Relaxed point defects in Ir4Ge6Te3Se3 (R-3)

Each is one defect in a periodic cell, named by the atoms that it adds and removes. Nearby atoms may have rearranged, and its site needn't be the most stable one. Unless it was free, the lattice is the bulk crystal's, which may come from another functional.

One interstitial Ge atom (Ge25Ir16Se12Te12, charge -4), relaxed in r2SCAN+rVV10:
65
Lattice="-6.1884 -10.7185 0 -12.3767 0 0 0 -7.1457 -10.2436" pbc="T T T"
Te -15.485 -17.087 -9.222
Te -8.401 -15.593 -9.226
Te -13.223 -10.202 -9.217
Ir -12.372 -14.291 -9.001
Ir -6.202 -14.248 -8.925
Ir -3.109 -8.967 -8.92
Ir -9.236 -8.944 -8.935
Ge -4.626 -12.493 -8.373
Ge -8.537 -11.209 -8.419
Ge -5.411 -8.443 -8.398
Ge -17.545 -16.078 -7.77
Ge -11.321 -8.912 -7.763
Ge -2.06 -7.145 -7.775
Ge -10.329 -14.238 -7.701
Ge -13.454 -12.552 -7.702
Ge -6.219 -10.7 -7.669
Ge -7.161 -5.373 -7.699
Ge -7.085 -13.513 -6.791
Ge -3.285 -10.078 -6.772
Ge -8.054 -8.658 -6.841
Ir -12.385 -7.144 -6.473
Ir -9.226 -12.501 -6.447
Ir -15.503 -12.449 -6.445
Ir -6.208 -7.192 -6.444
Te -15.44 -15.046 -6.247
Te -11.506 -11.259 -6.25
Te -4.003 -5.836 -6.248
Se -5.339 -12.73 -5.103
Se -8.371 -10.445 -5.097
Se -4.868 -8.971 -5.098
Se -13.646 -8.863 -5.119
Se -10.285 -7.385 -5.084
Se -13.229 -5.2 -5.1
Te -9.329 -13.554 -4.076
Te -14.547 -12.022 -4.075
Te -7.081 -6.599 -4.075
Ir -12.328 -10.654 -3.822
Ir -6.19 -10.719 -3.8
Ir -3.064 -5.435 -3.823
Ir -9.367 -5.345 -3.826
Ge -10.348 -9.325 -3.521
Ge -15.314 -7.817 -3.52
Ge -11.496 -4.276 -3.519
Ge -5.169 -5.345 -2.651
Ge -8.235 -3.571 -2.654
Ge -11.354 -12.511 -2.635
Ge -16.521 -10.762 -2.493
Ge -7.185 -8.928 -2.496
Ge -1.066 -1.758 -2.504
Ge -13.233 -9.946 -1.699
Ge -9.525 -6.485 -1.703
Ge -14.38 -5.01 -1.695
Ir -15.394 -8.945 -1.394
Ir -9.319 -8.853 -1.391
Ir -12.439 -3.636 -1.397
Ir -6.193 -3.576 -1.363
Te -5.273 -7.646 -1.053
Te -10.189 -2.317 -1.053
Te -3.115 -0.735 -1.047
Se -14.447 -6.917 -0.161
Se -11.535 -9.064 -0.147
Se -11.135 -5.452 -0.144
Se -7.542 -5.349 -0.092
Se -4.003 -3.871 -0.055
Se -7.03 -1.525 -0.076

One interstitial Ge atom (Ge25Ir16Se12Te12, charge +1, atomic moments summing to 0.7 μB), relaxed in r2SCAN+rVV10:
65
Lattice="-6.1884 -10.7185 0 -12.3767 0 0 0 -7.1457 -10.2436" pbc="T T T"
Se -7.495 -12.416 -10.238
Se -4.044 -10.959 -10.223
Se -7.042 -8.726 -10.215
Te -15.505 -17.09 -9.192
Te -8.36 -15.536 -9.19
Te -13.248 -10.153 -9.194
Ir -12.385 -14.281 -8.959
Ir -6.125 -14.13 -8.862
Ir -9.246 -8.977 -8.9
Ir -3.152 -8.899 -8.9
Ge -16.268 -13.072 -8.795
Ge -9.102 -11.348 -8.577
Ge -5.298 -7.868 -8.589
Ge -17.526 -16.058 -7.716
Ge -13.4 -12.491 -7.656
Ge -11.356 -8.886 -7.742
Ge -2.038 -7.097 -7.75
Ge -13.414 -16.042 -7.644
Ge -10.368 -14.285 -7.626
Ge -5.641 -11.637 -7.611
Ge -8.205 -8.528 -6.778
Ge -7.183 -13.661 -6.686
Ge -3.209 -9.986 -6.739
Ir -9.268 -12.498 -6.458
Ir -15.542 -12.399 -6.5
Ir -6.238 -7.194 -6.476
Ir -12.383 -7.124 -6.43
Te -15.456 -15.021 -6.175
Te -11.523 -11.221 -6.188
Te -4.016 -5.832 -6.196
Se -5.389 -12.675 -5.121
Se -8.35 -10.451 -5.146
Se -4.915 -8.971 -5.148
Se -13.658 -8.843 -5.101
Se -10.252 -7.39 -5.087
Se -13.233 -5.199 -5.059
Te -9.338 -13.52 -4.057
Te -14.584 -11.996 -4.091
Te -7.072 -6.598 -4.065
Ir -6.21 -10.697 -3.815
Ir -12.355 -10.639 -3.781
Ir -9.362 -5.355 -3.772
Ir -3.079 -5.41 -3.8
Ge -10.375 -9.317 -3.463
Ge -15.323 -7.783 -3.488
Ge -11.492 -4.373 -3.415
Ge -11.368 -12.504 -2.61
Ge -5.185 -5.316 -2.629
Ge -8.241 -3.547 -2.622
Ge -7.237 -12.465 -2.507
Ge -16.548 -10.718 -2.504
Ge -7.226 -8.928 -2.51
Ge -13.279 -9.986 -1.656
Ge -9.494 -6.486 -1.655
Ge -14.411 -4.902 -1.691
Ir -15.415 -8.923 -1.359
Ir -12.42 -3.619 -1.354
Ir -9.323 -8.846 -1.339
Ir -6.198 -3.556 -1.309
Te -9.273 -11.451 -1.055
Te -5.323 -7.646 -1.054
Te -10.191 -2.265 -1.058
Se -14.4 -6.916 -0.175
Se -11.527 -9.113 -0.032
Se -11.095 -5.402 -0.028

One interstitial Ge atom (Ge25Ir16Se12Te12, charge -1, atomic moments summing to 0.7 μB), loosely relaxed in r2SCAN+rVV10:
65
Lattice="-6.1884 -10.7185 0 -12.3767 0 0 0 -7.1457 -10.2436" pbc="T T T"
Se -3.993 -11.014 -10.241
Se -6.938 -8.784 -10.235
Te -9.239 -6.458 -9.253
Te -8.299 -15.679 -9.211
Te -13.172 -10.265 -9.242
Ir -12.306 -14.343 -9.024
Ir -6.077 -14.29 -8.934
Ir -9.158 -9.065 -8.943
Ir -3.071 -8.966 -8.929
Ge -4.106 -12.955 -8.638
Ge -9.028 -11.439 -8.641
Ge -5.171 -7.843 -8.586
Ge -1.743 -7.277 -7.992
Ge -11.266 -8.999 -7.792
Ge -11.255 -5.437 -7.79
Ge -7.135 -5.379 -7.676
Ge -10.306 -14.452 -7.574
Ge -13.312 -12.636 -7.625
Ge -7.027 -13.616 -6.835
Ge -3.199 -10.108 -6.805
Ge -8.098 -8.603 -6.835
Ir -9.142 -12.556 -6.527
Ir -15.462 -12.489 -6.508
Ir -12.308 -7.214 -6.494
Ir -6.149 -7.234 -6.496
Te -11.43 -11.291 -6.245
Te -9.223 -4.39 -6.236
Ge -4.331 -5.602 -5.944
Se -5.291 -12.739 -5.209
Se -8.26 -10.51 -5.193
Se -4.825 -9.009 -5.202
Se -13.217 -5.232 -5.185
Te -6.095 -3.672 -5.182
Se -13.593 -8.921 -5.146
Se -10.193 -7.46 -5.124
Te -14.539 -12.034 -4.089
Te -7.027 -6.728 -4.063
Te -3 -2.866 -4.101
Ir -6.12 -10.761 -3.864
Ir -3.003 -5.485 -3.852
Ir -12.276 -10.705 -3.823
Ir -9.308 -5.419 -3.816
Ge -10.298 -9.387 -3.506
Ge -15.254 -7.839 -3.547
Ge -11.446 -4.364 -3.538
Ge -5.117 -5.406 -2.655
Ge -8.163 -3.613 -2.652
Ge -5.118 -1.913 -2.706
Ge -16.466 -10.776 -2.548
Ge -7.143 -9.025 -2.529
Ge -0.951 -1.803 -2.541
Ge -13.201 -10.047 -1.697
Ge -9.415 -6.554 -1.689
Ge -14.31 -5.036 -1.731
Ir -15.329 -8.985 -1.41
Ir -9.26 -8.925 -1.383
Ir -12.349 -3.695 -1.41
Ir -6.123 -3.633 -1.306
Te -5.245 -7.756 -1.095
Te -10.126 -2.323 -1.101
Te -3.013 -0.813 -1.106
Se -11.462 -9.175 -0.077
Se -14.436 -6.937 -0.093
Se -11.026 -5.477 -0.069
Se -7.404 -5.364 -0.013

One interstitial Ge atom (Ge25Ir16Se12Te12, charge -3, atomic moments summing to 0.6 μB), relaxed in r2SCAN+rVV10:
65
Lattice="-6.1884 -10.7185 0 -12.3767 0 0 0 -7.1457 -10.2436" pbc="T T T"
Te -15.486 -17.08 -9.237
Te -8.402 -15.597 -9.236
Te -13.232 -10.206 -9.229
Ir -12.371 -14.291 -9.006
Ir -6.2 -14.258 -8.92
Ir -3.115 -8.964 -8.912
Ir -9.246 -8.936 -8.918
Ge -4.592 -12.528 -8.369
Ge -8.567 -11.202 -8.389
Ge -5.417 -8.415 -8.377
Ge -17.537 -16.085 -7.777
Ge -6.195 -10.71 -7.77
Ge -11.345 -8.924 -7.777
Ge -2.062 -7.141 -7.776
Ge -13.356 -16.082 -7.7
Ge -10.333 -14.248 -7.698
Ge -13.445 -12.555 -7.7
Ge -7.104 -13.59 -6.775
Ge -3.234 -10.07 -6.763
Ge -8.222 -8.496 -6.77
Ir -12.38 -7.148 -6.477
Ir -9.221 -12.516 -6.442
Ir -15.491 -12.445 -6.438
Ir -6.239 -7.192 -6.437
Te -15.435 -15.04 -6.244
Te -11.502 -11.269 -6.247
Te -4.018 -5.844 -6.242
Se -5.343 -12.723 -5.124
Se -8.338 -10.449 -5.139
Se -4.88 -8.985 -5.122
Se -13.64 -8.867 -5.125
Se -10.268 -7.384 -5.109
Se -13.23 -5.198 -5.115
Te -9.331 -13.553 -4.069
Te -14.539 -12.027 -4.069
Te -7.067 -6.587 -4.056
Ir -12.32 -10.655 -3.82
Ir -6.187 -10.72 -3.811
Ir -3.062 -5.438 -3.826
Ir -9.363 -5.347 -3.823
Ge -10.337 -9.341 -3.521
Ge -15.313 -7.817 -3.529
Ge -11.491 -4.282 -3.52
Ge -11.356 -12.515 -2.62
Ge -5.156 -5.337 -2.63
Ge -8.23 -3.575 -2.636
Ge -16.516 -10.766 -2.504
Ge -7.179 -8.929 -2.503
Ge -1.066 -1.756 -2.51
Ge -13.224 -9.923 -1.708
Ge -9.539 -6.489 -1.704
Ge -14.354 -5.029 -1.713
Ir -15.392 -8.944 -1.409
Ir -9.315 -8.856 -1.403
Ir -12.432 -3.636 -1.406
Ir -6.191 -3.575 -1.337
Te -5.273 -7.646 -1.057
Te -10.181 -2.319 -1.048
Te -3.116 -0.741 -1.045
Se -14.439 -6.918 -0.173
Se -11.531 -9.064 -0.148
Se -11.136 -5.454 -0.146
Se -7.539 -5.334 -0.051
Se -4.005 -3.872 -0.029
Se -7.031 -1.528 -0.046

One interstitial Ir atom (Ge24Ir17Se12Te12, charge +1), loosely relaxed in r2SCAN+rVV10:
65
Lattice="-6.1884 -10.7185 0 -12.3767 0 0 0 -7.1457 -10.2436" pbc="T T T"
Se -11.529 -16.278 -10.237
Se -7.1 -12.04 -9.837
Te -15.544 -17.073 -9.173
Te -8.335 -15.503 -9.15
Te -13.321 -10.212 -9.151
Ir -12.354 -14.287 -8.911
Ir -6.087 -14.171 -8.889
Ir -3.297 -9.007 -8.897
Ir -9.289 -8.948 -8.914
Ge -16.17 -13.399 -8.657
Ge -5.391 -7.889 -8.599
Ge -9.1 -11.272 -8.54
Ir -5.224 -11.564 -8.295
Ge -11.407 -8.903 -7.753
Ge -2.114 -7.17 -7.714
Ge -11.433 -5.372 -7.667
Ge -10.298 -14.253 -7.598
Ge -13.384 -12.528 -7.582
Ge -7.232 -5.333 -7.622
Ge -6.863 -12.874 -6.902
Ge -3.553 -10.148 -6.775
Ge -8.234 -8.514 -6.78
Ir -15.546 -12.499 -6.453
Ir -9.208 -12.418 -6.461
Ir -6.261 -7.205 -6.463
Ir -12.421 -7.181 -6.409
Te -11.517 -11.236 -6.174
Te -4.028 -5.839 -6.177
Te -9.275 -4.374 -6.128
Se -8.346 -10.417 -5.108
Se -4.945 -8.977 -5.1
Se -13.697 -8.866 -5.078
Se -10.281 -7.42 -5.102
Se -17.707 -12.768 -4.991
Se -13.24 -5.237 -5.017
Te -9.242 -13.536 -4.104
Te -14.588 -11.999 -4.076
Te -7.117 -6.623 -4.054
Ir -6.203 -10.707 -3.77
Ir -12.357 -10.63 -3.787
Ir -3.094 -5.43 -3.78
Ir -9.416 -5.395 -3.749
Ge -10.365 -9.351 -3.466
Ge -15.302 -7.796 -3.483
Ge -11.566 -4.371 -3.441
Ge -11.32 -12.5 -2.72
Ge -5.222 -5.299 -2.684
Ge -8.288 -3.577 -2.612
Ge -16.54 -10.707 -2.482
Ge -7.222 -8.937 -2.474
Ge -1.036 -1.762 -2.467
Ge -9.729 -6.605 -1.766
Ge -13.286 -9.981 -1.656
Ge -14.4 -4.916 -1.707
Ir -6.188 -3.487 -1.419
Ir -15.411 -8.905 -1.343
Ir -9.341 -8.865 -1.311
Ir -12.436 -3.642 -1.311
Te -5.333 -7.628 -1.072
Te -10.223 -2.266 -1.059
Te -3.099 -0.746 -1.038
Se -3.999 -3.768 -0.185
Se -14.399 -6.926 -0.109
Se -7.086 -1.515 -0.059
Se -11.075 -5.436 -0.034

One interstitial Ir atom (Ge24Ir17Se12Te12, charge +3), loosely relaxed in r2SCAN+rVV10:
65
Lattice="-6.1884 -10.7185 0 -12.3767 0 0 0 -7.1457 -10.2436" pbc="T T T"
Se -4.063 -10.914 -10.23
Te -15.473 -17.076 -9.221
Te -8.409 -15.585 -9.243
Te -13.257 -10.15 -9.19
Ir -12.391 -14.251 -8.969
Ir -6.176 -14.185 -8.876
Ir -9.233 -8.955 -8.939
Ir -3.164 -8.895 -8.916
Ge -9.07 -11.322 -8.655
Ge -4.219 -12.794 -8.629
Ge -5.299 -7.845 -8.613
Ge -17.494 -16.1 -7.767
Ge -11.34 -8.881 -7.783
Ge -2.034 -7.118 -7.758
Ge -13.404 -16.02 -7.661
Ge -10.354 -14.273 -7.67
Ge -13.43 -12.497 -7.66
Ir -6.175 -12.195 -6.866
Ge -7.416 -14.164 -6.765
Ge -3.265 -9.982 -6.768
Ge -8.177 -8.491 -6.836
Ir -9.105 -12.464 -6.516
Ir -15.586 -12.372 -6.462
Ir -6.224 -7.168 -6.493
Ir -12.363 -7.135 -6.448
Te -15.46 -15.012 -6.205
Te -11.455 -11.248 -6.215
Te -4.009 -5.813 -6.194
Se -8.307 -10.414 -5.201
Se -4.88 -8.924 -5.162
Se -13.647 -8.846 -5.122
Se -10.225 -7.383 -5.123
Se -13.221 -5.254 -5.044
Se -17.484 -12.645 -4.882
Te -9.284 -13.497 -4.075
Te -14.509 -11.98 -4.075
Te -7.049 -6.581 -4.08
Ir -6.148 -10.701 -3.884
Ir -12.311 -10.623 -3.816
Ir -3.052 -5.391 -3.793
Ir -9.351 -5.348 -3.794
Ge -10.378 -9.27 -3.487
Ge -15.291 -7.763 -3.492
Ge -11.461 -4.376 -3.375
Ge -11.34 -12.482 -2.622
Ge -5.167 -5.287 -2.637
Ge -8.224 -3.545 -2.636
Ge -7.231 -12.449 -2.52
Ge -16.489 -10.687 -2.5
Ge -7.21 -8.917 -2.543
Ge -13.258 -9.927 -1.698
Ge -9.479 -6.475 -1.674
Ge -14.4 -4.937 -1.656
Ir -15.398 -8.886 -1.366
Ir -9.321 -8.841 -1.386
Ir -12.425 -3.61 -1.352
Ir -6.184 -3.534 -1.325
Te -9.26 -11.436 -1.078
Te -10.196 -2.247 -1.081
Te -5.315 -7.644 -1.047
Se -11.535 -9.072 -0.072
Se -14.492 -6.861 -0.073
Se -11.094 -5.388 -0.038
Se -7.475 -5.252 -0.01
Se -7.035 -1.551 -0.007

One interstitial Ir atom (Ge24Ir17Se12Te12, charge -1), loosely relaxed in r2SCAN+rVV10:
65
Lattice="-6.1884 -10.7185 0 -12.3767 0 0 0 -7.1457 -10.2436" pbc="T T T"
Se -7.013 -12.005 -9.629
Te -15.481 -17.08 -9.194
Te -8.404 -15.527 -9.203
Te -13.264 -10.155 -9.173
Ir -12.378 -14.273 -8.959
Ir -6.135 -14.303 -8.908
Ir -9.257 -8.96 -8.895
Ir -3.172 -8.904 -8.949
Ge -16.379 -13.043 -8.743
Ge -5.312 -7.897 -8.581
Ge -9.05 -11.296 -8.485
Ge -11.371 -8.897 -7.733
Ge -2.063 -7.157 -7.721
Ge -11.357 -5.417 -7.742
Ge -13.409 -16.037 -7.637
Ge -10.358 -14.291 -7.635
Ge -13.418 -12.504 -7.648
Ir -5.67 -11.749 -7.626
Ge -3.878 -10.195 -7.021
Ge -8.186 -8.528 -6.782
Ge -7.136 -13.578 -6.747
Ir -15.512 -12.47 -6.487
Ir -6.235 -7.188 -6.466
Ir -9.278 -12.513 -6.441
Ir -12.374 -7.137 -6.418
Te -11.541 -11.226 -6.185
Te -4.008 -5.842 -6.182
Te -9.263 -4.328 -6.177
Se -5.392 -12.662 -5.131
Se -8.337 -10.452 -5.142
Se -4.9 -8.95 -5.116
Se -10.237 -7.391 -5.113
Se -13.217 -5.194 -5.055
Se -13.628 -8.811 -5.015
Te -9.306 -13.535 -4.061
Te -14.594 -11.974 -4.102
Te -7.077 -6.584 -4.063
Ir -6.201 -10.684 -3.798
Ir -12.338 -10.642 -3.773
Ir -9.373 -5.358 -3.77
Ir -3.068 -5.413 -3.79
Ge -10.344 -9.352 -3.515
Ge -15.238 -7.784 -3.484
Ge -11.493 -4.28 -3.466
Ge -11.344 -12.509 -2.653
Ge -5.179 -5.32 -2.625
Ge -8.234 -3.562 -2.573
Ge -7.216 -12.451 -2.495
Ge -16.525 -10.704 -2.51
Ge -7.221 -8.911 -2.511
Ge -9.736 -6.579 -1.8
Ge -13.272 -9.975 -1.661
Ge -14.386 -4.901 -1.691
Ir -15.401 -8.913 -1.359
Ir -9.35 -8.844 -1.37
Ir -12.406 -3.599 -1.348
Ir -6.142 -3.526 -1.313
Te -9.253 -11.436 -1.075
Te -5.328 -7.647 -1.066
Te -10.185 -2.252 -1.05
Se -14.414 -6.898 -0.154
Se -11.085 -5.43 -0.085
Se -3.903 -3.817 -0.136
Se -11.535 -9.115 -0.035
Se -7.038 -1.539 -0.005

One interstitial Ir atom (Ge24Ir17Se12Te12, charge -3), relaxed in r2SCAN+rVV10:
65
Lattice="-6.1884 -10.7185 0 -12.3767 0 0 0 -7.1457 -10.2436" pbc="T T T"
Te -8.36 -15.592 -9.137
Te -13.253 -10.173 -9.129
Te -9.323 -6.399 -9.139
Ir -6.145 -14.2 -8.954
Ir -9.229 -9.003 -8.957
Ir -3.185 -8.953 -8.951
Ir -12.378 -14.293 -8.912
Ge -4.182 -12.906 -8.6
Ge -9.063 -11.346 -8.595
Ge -5.308 -7.949 -8.578
Ir -6.162 -10.705 -8.357
Ge -17.603 -16.04 -7.683
Ge -11.275 -8.883 -7.683
Ge -2.062 -7.222 -7.687
Ge -10.309 -14.288 -7.614
Ge -13.419 -12.516 -7.612
Ge -7.215 -5.372 -7.617
Ge -6.909 -12.758 -7.106
Ge -4.053 -10.333 -7.095
Ge -7.6 -9.075 -7.107
Ir -15.526 -12.495 -6.47
Ir -9.239 -12.46 -6.477
Ir -6.18 -7.21 -6.468
Ir -12.382 -7.145 -6.395
Te -11.518 -11.25 -6.162
Te -3.993 -5.84 -6.154
Te -9.259 -4.349 -6.154
Se -5.351 -12.714 -5.136
Se -8.328 -10.442 -5.142
Se -4.875 -8.998 -5.129
Se -13.613 -8.836 -5.013
Se -10.305 -7.372 -4.998
Se -13.228 -5.218 -5.023
Te -9.242 -13.565 -4.113
Te -14.574 -11.941 -4.11
Te -7.123 -6.655 -4.1
Ir -6.188 -10.718 -3.802
Ir -12.309 -10.646 -3.747
Ir -3.063 -5.452 -3.749
Ir -9.376 -5.341 -3.741
Ge -10.395 -9.247 -3.442
Ge -15.192 -7.809 -3.449
Ge -11.546 -4.387 -3.436
Ge -11.292 -12.539 -2.66
Ge -5.208 -5.383 -2.662
Ge -8.253 -3.505 -2.662
Ge -16.522 -10.719 -2.512
Ge -7.218 -8.952 -2.517
Ge -1.027 -1.773 -2.519
Ge -13.242 -9.956 -1.651
Ge -9.49 -6.482 -1.637
Ge -14.388 -4.988 -1.65
Ir -6.19 -3.573 -1.36
Ir -15.384 -8.947 -1.333
Ir -9.31 -8.845 -1.329
Ir -12.445 -3.644 -1.331
Te -9.235 -11.448 -1.071
Te -5.307 -7.713 -1.086
Te -10.229 -2.265 -1.074
Se -7.038 -1.549 -0.058
Se -11.52 -9.086 -0.042
Se -14.48 -6.917 -0.043
Se -11.129 -5.434 -0.028
Se -7.507 -5.307 -0.043
Se -4.031 -3.853 -0.043

One interstitial Ir atom (Ge24Ir17Se12Te12, charge +2, atomic moments summing to 0.8 μB), loosely relaxed in r2SCAN+rVV10:
65
Lattice="-6.1884 -10.7185 0 -12.3767 0 0 0 -7.1457 -10.2436" pbc="T T T"
Se -7.02 -11.994 -9.701
Te -15.521 -17.085 -9.194
Te -8.355 -15.503 -9.201
Te -13.311 -10.212 -9.167
Ir -12.364 -14.288 -8.938
Ir -9.286 -8.956 -8.899
Ir -3.276 -8.991 -8.907
Ir -6.1 -14.165 -8.813
Ge -16.161 -13.458 -8.605
Ge -5.382 -7.892 -8.602
Ge -9.033 -11.265 -8.459
Ir -5.009 -11.49 -8.33
Ge -11.409 -8.903 -7.752
Ge -2.106 -7.147 -7.744
Ge -11.374 -5.418 -7.713
Ge -10.336 -14.27 -7.612
Ge -13.351 -12.523 -7.589
Ge -7.219 -5.334 -7.634
Ge -8.244 -8.506 -6.769
Ge -7.093 -13.567 -6.671
Ge -3.41 -10.097 -6.741
Ir -6.261 -7.208 -6.468
Ir -15.493 -12.48 -6.448
Ir -9.229 -12.482 -6.426
Ir -12.427 -7.155 -6.427
Te -11.51 -11.219 -6.172
Te -4.037 -5.842 -6.192
Te -9.249 -4.367 -6.137
Se -5.354 -12.696 -5.102
Se -8.345 -10.437 -5.128
Se -4.941 -8.976 -5.122
Se -13.701 -8.841 -5.085
Se -10.287 -7.403 -5.109
Se -13.256 -5.172 -5.087
Te -14.595 -12.006 -4.054
Te -7.114 -6.616 -4.058
Te -9.313 -13.518 -4.047
Ir -6.215 -10.699 -3.795
Ir -12.376 -10.615 -3.793
Ir -9.419 -5.378 -3.763
Ir -3.092 -5.408 -3.797
Ge -10.378 -9.342 -3.488
Ge -15.331 -7.783 -3.492
Ge -11.523 -4.27 -3.47
Ge -11.372 -12.472 -2.687
Ge -5.227 -5.298 -2.67
Ge -8.294 -3.589 -2.579
Ge -16.558 -10.703 -2.487
Ge -7.232 -8.925 -2.491
Ge -1.043 -1.741 -2.475
Ge -9.763 -6.596 -1.787
Ge -13.306 -9.956 -1.67
Ge -14.379 -4.931 -1.726
Ir -15.436 -8.891 -1.35
Ir -6.196 -3.484 -1.392
Ir -9.354 -8.857 -1.342
Ir -12.435 -3.627 -1.337
Te -9.289 -11.443 -1.043
Te -5.353 -7.598 -1.044
Te -10.223 -2.257 -1.047
Se -4.012 -3.715 -0.21
Se -14.424 -6.915 -0.108
Se -11.083 -5.439 -0.066
Se -11.542 -9.131 -0.016
Se -7.091 -1.513 -0.047

One interstitial Ir atom (Ge24Ir17Se12Te12, charge -2, atomic moments summing to 0.9 μB), loosely relaxed in r2SCAN+rVV10:
65
Lattice="-6.1884 -10.7185 0 -12.3767 0 0 0 -7.1457 -10.2436" pbc="T T T"
Te -8.356 -15.592 -9.131
Te -13.253 -10.166 -9.127
Te -9.319 -6.407 -9.132
Ir -6.137 -14.191 -8.959
Ir -9.211 -9.026 -8.963
Ir -3.196 -8.946 -8.959
Ir -12.377 -14.292 -8.911
Ge -4.142 -12.935 -8.622
Ge -9.134 -11.387 -8.627
Ge -5.298 -7.881 -8.603
Ir -6.195 -10.701 -8.392
Ge -17.602 -16.037 -7.674
Ge -11.264 -8.884 -7.673
Ge -2.06 -7.223 -7.681
Ge -10.312 -14.298 -7.608
Ge -13.415 -12.51 -7.609
Ge -7.219 -5.362 -7.61
Ge -6.919 -12.756 -7.111
Ge -4.051 -10.331 -7.109
Ge -7.603 -9.063 -7.098
Ir -15.53 -12.494 -6.476
Ir -9.247 -12.461 -6.481
Ir -6.179 -7.204 -6.471
Ir -12.378 -7.145 -6.389
Te -11.519 -11.248 -6.156
Te -3.988 -5.846 -6.15
Te -9.259 -4.346 -6.148
Se -5.356 -12.708 -5.151
Se -8.325 -10.443 -5.152
Se -4.877 -9.002 -5.146
Se -13.616 -8.84 -5.017
Se -10.304 -7.372 -4.993
Se -13.229 -5.219 -5.02
Te -9.243 -13.564 -4.112
Te -14.57 -11.948 -4.111
Te -7.121 -6.651 -4.1
Ir -6.186 -10.718 -3.812
Ir -12.311 -10.647 -3.743
Ir -3.065 -5.45 -3.746
Ir -9.373 -5.34 -3.738
Ge -10.41 -9.238 -3.429
Ge -15.182 -7.804 -3.443
Ge -11.545 -4.399 -3.431
Ge -11.29 -12.536 -2.64
Ge -5.204 -5.388 -2.64
Ge -8.252 -3.507 -2.643
Ge -16.517 -10.712 -2.521
Ge -7.226 -8.952 -2.523
Ge -1.018 -1.779 -2.527
Ge -13.247 -9.951 -1.655
Ge -14.384 -4.982 -1.652
Ge -9.486 -6.489 -1.641
Ir -15.383 -8.943 -1.329
Ir -9.315 -8.848 -1.323
Ir -12.437 -3.647 -1.326
Ir -6.188 -3.573 -1.294
Te -9.225 -11.45 -1.076
Te -5.309 -7.718 -1.085
Te -10.223 -2.265 -1.079
Se -7.527 -5.335 -0.054
Se -7.041 -1.529 -0.069
Se -11.518 -9.087 -0.033
Se -14.48 -6.917 -0.036
Se -11.13 -5.435 -0.024
Se -4.005 -3.855 -0.046

One interstitial Te atom (Ge24Ir16Se12Te13, charge +2), relaxed in r2SCAN+rVV10:
65
Lattice="-6.1884 -10.7185 0 -12.3767 0 0 0 -7.1457 -10.2436" pbc="T T T"
Se -4.052 -10.95 -10.229
Te -15.488 -17.063 -9.198
Te -8.357 -15.554 -9.191
Te -13.253 -10.164 -9.169
Ir -12.355 -14.273 -8.944
Ir -9.279 -8.932 -8.933
Ir -3.168 -8.919 -8.895
Ir -6.165 -14.063 -8.848
Ge -9.229 -11.341 -8.779
Ge -3.995 -12.93 -8.666
Ge -5.3 -7.86 -8.606
Ge -11.365 -8.863 -7.769
Ge -17.507 -16.044 -7.714
Ge -10.277 -14.281 -7.66
Te -6.685 -11.569 -7.678
Ge -2.042 -7.124 -7.731
Ge -13.376 -16.04 -7.635
Ge -13.339 -12.506 -7.617
Ge -3.286 -10.078 -6.785
Ge -8.226 -8.476 -6.798
Ge -7.038 -13.934 -6.463
Ir -15.456 -12.452 -6.467
Ir -9.055 -12.453 -6.516
Ir -6.221 -7.201 -6.479
Ir -12.372 -7.121 -6.426
Te -11.419 -11.227 -6.197
Te -4 -5.827 -6.185
Te -9.22 -4.322 -6.181
Se -4.899 -8.999 -5.164
Se -8.311 -10.404 -5.108
Se -13.644 -8.86 -5.112
Se -10.229 -7.387 -5.1
Se -17.646 -12.784 -5.025
Se -13.192 -5.31 -4.941
Te -9.283 -13.505 -4.084
Te -14.541 -11.978 -4.081
Te -7.05 -6.615 -4.063
Ir -6.174 -10.713 -3.806
Ir -12.313 -10.636 -3.792
Ir -9.33 -5.354 -3.799
Ir -3.051 -5.4 -3.787
Ge -15.284 -7.785 -3.483
Ge -10.382 -9.29 -3.448
Ge -11.424 -4.261 -3.418
Ge -5.173 -5.301 -2.651
Ge -8.231 -3.529 -2.664
Ge -11.349 -12.493 -2.611
Ge -16.512 -10.691 -2.508
Ge -7.198 -8.94 -2.495
Ge -1.017 -1.735 -2.481
Ge -13.268 -9.97 -1.667
Ge -9.495 -6.514 -1.71
Ge -14.411 -4.901 -1.646
Ir -15.401 -8.895 -1.346
Ir -9.317 -8.861 -1.344
Ir -12.424 -3.606 -1.326
Ir -6.202 -3.557 -1.337
Te -10.195 -2.239 -1.083
Te -5.307 -7.629 -1.028
Te -3.067 -0.74 -1.05
Se -7.577 -5.318 -0.183
Se -11.14 -5.446 -0.097
Se -11.521 -9.117 -0.03
Se -14.475 -6.879 -0.044
Se -7.053 -1.561 -0.004
